Relaxed structures: amorphous C66H18B16 at 2.053 g/cm³

A learned potential made each cell by melting and quenching, and DFT then relaxed it at 0 K.

A cell of the glass, at a fixed density (B18C74H20), relaxed in r2SCAN+rVV10:
112
Lattice="9.6283 0 0 0 9.6283 0 0 0 9.6283" pbc="T T T"
C 4.649 3.177 0.068
B 2.894 6.64 0.103
C 1.931 4.327 0.277
B 8.823 4.284 0.262
C 0.59 4.869 0.616
C 0.348 6.436 0.557
C 4.4 6.939 0.623
C 5.922 3.659 0.709
H 7.155 8.1 0.674
C 7.845 2.135 0.846
C 6.405 4.929 0.937
B 8.738 0.937 1.087
C 7.845 5.141 1.076
C 1.709 6.965 1.077
B 1.359 8.667 1.068
B 3.065 8.848 1.057
B 5.607 6.172 1.234
C 6.617 2.528 1.313
B 3.918 3.2 1.432
C 2.818 4.254 1.38
B 8.595 6.609 1.428
C 7.506 7.819 1.689
C 4.143 8.009 1.71
B 0.153 4.525 2.134
B 7.603 9.33 2.23
C 5.873 1.831 2.308
C 9.21 0.377 2.403
C 2.063 6.392 2.411
C 6.248 7.124 2.383
C 0.614 8.953 2.36
C 2.728 5.132 2.506
C 8.65 5.471 2.528
C 6.276 0.503 2.62
C 5.118 8.067 2.639
C 4.559 2.479 2.745
H 0.588 3.552 2.676
C 5.263 9.382 3.22
H 8.794 2.883 3.484
C 0.82 8.174 3.537
C 6.625 6.369 3.579
C 1.695 7.042 3.589
C 8.676 0.782 3.692
H 7.147 2.346 3.721
C 3.451 4.804 3.697
C 7.745 5.55 3.66
C 3.807 1.667 3.797
B 4.581 3.703 3.817
C 4.238 0.372 4.022
C 8.179 2.174 4.039
H 1.766 2.173 4.44
H 5.921 6.436 4.406
C 0.001 8.357 4.654
C 8.754 9.472 4.736
C 1.949 6.359 4.813
C 2.755 1.955 4.865
B 7.436 4.899 4.933
C 3.017 5.434 4.876
C 5.285 3.748 5.233
C 3.614 9.45 5.201
H 0.499 3.309 5.291
C 8.298 2.359 5.528
H 3.858 8.451 5.545
C 9.595 7.384 5.691
C 2.759 0.729 5.784
C 6.336 4.478 5.816
C 0.954 6.398 5.824
C 7.925 0.006 5.866
C 9.477 2.801 6.011
B 3.054 2.751 6.216
B 3.232 4.766 6.217
B 7.427 1.353 6.319
C 4.338 3.548 6.303
C 8.469 7.36 6.521
C 7.68 8.511 6.645
C 0.792 5.371 6.824
H 0.798 1.048 6.917
B 2.06 1.006 7.213
C 1.996 4.568 7.158
C 5.996 4.933 7.163
C 8.105 6.174 7.167
C 9.121 5.192 7.301
H 3.971 8.62 7.29
B 0.534 2.332 7.372
C 2.007 2.99 7.45
C 6.442 1.341 7.467
C 4.761 4.313 7.455
H 3.317 6.357 7.534
C 6.738 6.079 7.693
C 6.728 8.533 7.664
H 5.99 2.25 7.842
H 1.846 7.295 7.826
H 8.867 4.306 7.865
C 6.093 0.142 8.062
C 2.819 7.04 8.224
C 6.191 7.312 8.178
C 3.753 8.217 8.276
C 2.511 3.942 8.537
H 0.838 8.586 8.52
C 9.353 1.968 8.683
C 4.033 4.169 8.716
C 2.236 0.6 8.762
H 8.529 9.622 8.771
C 5.033 7.721 9.04
B 4.978 9.327 9.041
H 0.228 6.764 9.148
H 4.128 5.124 9.22
C 0.986 9.396 9.243
C 9.318 0.57 9.277
H 2.191 1.533 9.343
H 4.824 2.185 9.274
C 3.429 9.428 9.253
C 8.582 2.838 9.436

A cell of the glass, at a fixed density (B18C74H20), relaxed in r2SCAN+rVV10:
112
Lattice="9.6283 0 0 0 9.6283 0 0 0 9.6283" pbc="T T T"
C 1.496 2.578 0.015
H 6.452 8.592 0.003
C 3.739 1.585 0.24
H 8.767 0.678 0.466
C 5.904 5.59 0.488
C 8.359 6.045 0.53
C 6.029 1.232 0.835
C 6.971 2.344 0.968
C 7.133 5.417 1.042
C 1.045 6.479 1.027
C 3.496 6.344 1.169
B 4.684 5.305 1.332
C 3.347 0.856 1.37
C 1.273 2.133 1.423
C 9.41 6.167 1.54
C 2.197 5.992 1.706
C 5.681 0.301 1.86
C 2.065 1.075 1.897
C 6.556 3.224 1.945
H 9.343 3.462 1.867
H 4.032 6.923 1.971
C 4.274 0.095 2.076
C 7.317 4.467 2.084
C 0.226 2.582 2.219
C 4.415 4.248 2.424
H 7.682 9.398 2.393
C 5.269 3.162 2.546
C 6.624 9.208 2.568
C 2.12 5.129 2.836
C 1.62 0.288 2.942
H 4.882 2.232 2.948
C 9.185 5.787 2.976
C 3.16 4.234 3.077
C 8.194 4.669 3.095
C 3.839 8.871 3.106
C 9.409 1.9 3.375
C 6.23 8.157 3.431
C 2.423 8.832 3.419
C 0.421 0.647 3.606
B 0.882 5.332 3.736
C 4.8 8.02 3.699
H 2.981 3.459 3.824
B 8.744 7.14 3.769
C 7.164 7.259 4.01
C 8.28 2.324 4.223
C 1.814 7.835 4.184
C 8.075 3.784 4.303
C 0.335 8.014 4.436
C 4.299 7.009 4.531
C 9.539 9.383 4.53
H 4.923 2.521 4.71
B 2.793 6.845 4.814
C 6.651 6.252 4.908
B 6.96 4.581 5.031
C 7.702 1.424 5.15
C 5.198 6.132 5.111
C 0.961 5.409 5.304
H 0.088 7.546 5.42
B 8.608 0.267 5.596
C 2.378 5.586 5.611
C 5.334 2.568 5.726
H 1.223 3.084 5.687
B 8.556 4.335 5.834
C 4.724 4.986 5.804
C 6.409 1.509 5.87
C 5.767 3.982 5.959
H 6.472 8.937 6.01
C 3.359 4.731 6.107
B 7.664 5.813 6.123
B 9.459 5.771 6.249
C 5.84 0.154 6.271
C 3.425 0.812 6.531
C 4.416 9.413 6.462
B 4.073 2.23 6.681
C 1.533 3.096 6.743
C 2.066 0.525 6.754
C 2.992 3.477 6.82
B 6.993 4.471 6.817
C 4.114 8.142 6.876
H 4.937 7.444 7
C 1.613 8.837 7.039
C 8.811 9.42 7.042
H 8.245 2.434 7.056
C 8.278 3.505 7.184
H 0.974 3.889 7.233
B 1.246 1.689 7.333
C 6.475 1.037 7.364
B 2.712 7.859 7.384
C 0.285 8.633 7.485
B 9.389 6.126 7.856
B 5.336 1.808 8.039
H 6.628 7.982 8.016
B 7.729 0.273 8.113
C 3.62 3.216 8.109
H 4.386 3.931 8.429
C 8.347 3.91 8.583
C 0.069 7.593 8.556
C 2.484 7.145 8.718
C 0.652 1.444 8.792
C 7.191 8.461 8.837
C 8.717 5.247 8.88
H 1.137 0.516 9.12
C 8.818 1.322 9.204
C 2.932 2.481 9.208
H 5.874 6.221 9.236
H 4.506 7.453 9.241
B 8.305 7.452 9.212
C 1.192 7.014 9.297
H 1.049 3.554 9.431
C 5.105 1.552 9.488
B 8.035 2.614 9.478
C 3.557 7.034 9.55

A cell of the glass, at a fixed density (B17C74H21), relaxed in r2SCAN+rVV10:
112
Lattice="9.5997 0 0 0 9.5997 0 0 0 9.5997" pbc="T T T"
H 1.425 7.777 0.126
C 2.926 5.103 0.459
C 7.149 1.013 0.595
C 2.358 7.455 0.613
H 0.847 3.423 0.776
C 5.889 3.909 0.813
C 5.794 1.36 0.877
C 5.211 2.638 0.866
C 3.81 2.644 1.044
C 5.033 0.162 1.128
C 2.963 3.798 1.123
C 2.17 6.07 1.146
C 7.386 9.256 1.084
C 0.255 9.425 1.164
C 7.621 6.068 1.347
C 3.669 0.214 1.373
B 6 8.652 1.439
C 8.591 8.696 1.398
C 3.144 1.491 1.466
C 1.576 3.323 1.592
C 5.354 5.021 1.564
C 6.185 6.119 1.748
H 8.008 5.133 1.78
B 8.613 7.171 1.808
B 2.684 8.629 1.768
B 3.931 4.736 2.147
B 1.79 1.719 2.214
B 1.166 5.663 2.222
C 1.248 9.584 2.186
C 5.761 7.405 2.387
C 1.186 4.231 2.783
C 0.153 6.666 2.767
H 0.821 7.522 2.891
C 3.301 7.866 3.03
H 4.262 1.805 3.099
H 6.602 7.604 3.091
C 9.592 3.535 3.296
C 4.531 7.375 3.255
C 0.503 2.223 3.503
B 0.555 9.427 3.562
C 9.282 1.089 3.72
C 3.684 4.434 3.676
C 1.92 2.265 3.9
C 2.231 3.84 3.886
H 2.608 7.686 3.864
C 4.775 2.107 3.992
C 8.472 3.86 4.001
C 8.04 1.368 4.137
C 9.242 6.344 4.135
C 4.615 3.414 4.336
H 7.353 0.555 4.35
C 7.753 2.705 4.588
C 8.41 5.206 4.581
H 5.902 6.476 4.605
C 4.84 6.784 4.612
H 3.635 9.267 4.697
C 0.631 8.572 4.816
B 5.282 1.046 4.93
C 4.077 5.459 4.919
C 9.597 7.302 5.06
C 2.188 4.207 5.335
B 1.831 1.875 5.415
C 4.493 9.285 5.397
C 5.014 4.342 5.457
C 6.919 2.799 5.678
H 2.207 6.396 5.684
C 4.796 7.863 5.699
B 6.537 4.268 5.8
C 7.699 5.275 5.788
C 2.798 5.489 5.842
C 6.199 1.584 6.112
C 2.373 3.114 6.118
C 0.705 9.191 6.075
C 0.896 0.981 6.286
H 6.848 0.797 6.515
H 0.35 3.603 6.497
C 9.345 7.151 6.465
C 4.147 0.461 6.625
C 4.875 1.61 6.829
B 8.52 5.96 6.928
C 4.794 7.549 7.046
B 4.79 4.106 7.071
C 0.222 8.283 7.079
C 0.124 1.615 7.3
C 9.527 3.006 7.286
C 2.957 3.364 7.447
B 3.172 5.036 7.362
C 4.402 2.732 7.599
C 5.543 6.484 7.742
C 3.425 9.458 7.67
C 3.818 8.167 7.919
C 4.702 5.317 7.993
H 8.307 9.443 8.101
C 8.779 3.728 8.198
H 2.338 3.07 8.302
C 8.82 5.217 8.291
H 7.105 7.687 8.306
H 2.878 0.447 8.391
C 6.679 6.689 8.42
B 9.004 0.894 8.505
B 9.394 8.693 8.476
H 4.649 2.588 8.645
H 0.216 5.539 8.631
C 3.541 5.693 8.837
B 3.285 7.223 9.008
C 7.825 3.116 9.056
H 8.903 7.8 9.068
H 1.511 0.586 9.27
C 7.944 1.716 9.315
B 7.531 5.613 9.274
C 0.532 0.169 9.44
C 6.988 4.121 9.585
